Trigonal LaPd4Al3 from first principles

LaPd4Al3 was modelled from LaPt4Al3 (R-3m; itself a constructed crystal) by replacing Pt by Pd.

We optimised the atoms and lattice with plane-wave r2SCAN in our DFT code, keeping the symmetry. For comparison we relaxed it with the hybrid HSE06 (our DFT code), PBEsol (our DFT code) and the machine-learned potential PET-OMat-S.

Computing times, on virtual CPUs of a shared AMD EPYC server
Method | k-points | One run
r2SCAN (our DFT code) | 9×9×9 | 89 s on 1 CPU
r2SCAN (VASP) | 9×9×9 | not given
PBEsol (our DFT code) | 9×9×9 | 54 s on 1 CPU
r2SCAN (our DFT code, second run) | 9×9×9 | 57 s on 2 CPUs
HISS (our DFT code) | 7×7×7 | 38 s on 6 CPUs
HSE06 (our DFT code) | 7×7×7 | 37 s on 6 CPUs
PET-OMat-S | n/a | under 1 s on 1 CPU
One run is the wall time to compute the 8-atom cell from scratch, at fixed geometry with those k-points, plus any analysis of its bands, orbitals and charges, which differs between methods.

HSE06 tends to make a metal's bands too wide and its moments too large, so a GGA is often nearer to measurement. The density of states is a broadened average over interpolated bands, and can be 20% or more from the value at the Fermi level itself.

The crystal is trigonal (R-3m). Its primitive cell in POSCAR format:
LaPd4Al3
1.0
0 0 4.2809
-0.9943 3.5715 2.1404
-8.2669 -3.5844 -2.1404
Al La Pd
3 1 4
Direct
0.5 0.5 0.5
0.2357 0.2357 0.7072
0.7643 0.7643 0.2928
0 0 0
0.1359 0.1359 0.4076
0.8641 0.8641 0.5924
0.407 0.407 0.2209
0.593 0.593 0.7791

Formation energy (eV/atom): r2SCAN gives −0.902, HSE06 gives −1.031, PBEsol gives −0.869, PET-OMat-S gives −0.875
Volume per atom (Å³): r2SCAN gives 17.71, HSE06 gives 17.71, PBEsol gives 17.32, PET-OMat-S gives 17.98
Bulk modulus (GPa): HSE06 gives 111, PBEsol gives 117, PET-OMat-S gives 102
Density of states at E_F (states/eV per atom): r2SCAN gives 0.47, HSE06 gives 0.35, PBEsol gives 0.52
Shear modulus (GPa): HSE06 gives 45, PBEsol gives 44, PET-OMat-S gives 37
Debye temperature from elasticity (K): HSE06 gives 312, PBEsol gives 309, PET-OMat-S gives 286
Highest phonon at Γ (cm⁻¹): r2SCAN gives 329, HSE06 gives 331, PBEsol gives 335, PET-OMat-S gives 314

It has no band gap in r2SCAN. It has none in HISS or HSE06 either.

At 0 K, r2SCAN finds no imaginary vibration at the zone centre.